Relaxed structures from a DFT study of gaseous Fe(CO)(NO); name: carbonyl(nitrosyl)iron

They can include metastable forms and fragments. An ion may have rearranged or come apart. Learned potentials proposed many of the starting structures.

The neutral form of Fe(CO)(NO) (1 C, 1 Fe, 1 N and 2 O atoms, doublet), relaxed in ωB97X-D3(BJ):
5
pbc="F F F"
Fe -0.032 -0.73 -0.177
C 1.569 -0.206 0.556
O 2.52 0.221 1.018
N -1.543 0.039 -0.583
O -2.514 0.676 -0.813

The cation of Fe(CO)(NO) (1 C, 1 Fe, 1 N and 2 O atoms, charge +1, triplet), relaxed in ωB97X-D3(BJ):
5
pbc="F F F"
Fe -0.126 -0.392 -0.112
C 1.785 -0.182 0.66
O 2.804 -0.017 1.081
N -1.719 0.114 -0.645
O -2.744 0.477 -0.984

The anion of Fe(CO)(NO) (1 C, 1 Fe, 1 N and 2 O atoms, charge -1, singlet), relaxed in ωB97X-D3(BJ):
5
pbc="F F F"
Fe 0.032 -0.004 0.01
C 1.659 -0.145 0.613
O 2.763 -0.241 1.022
N -1.661 0.146 -0.614
O -2.792 0.245 -1.032
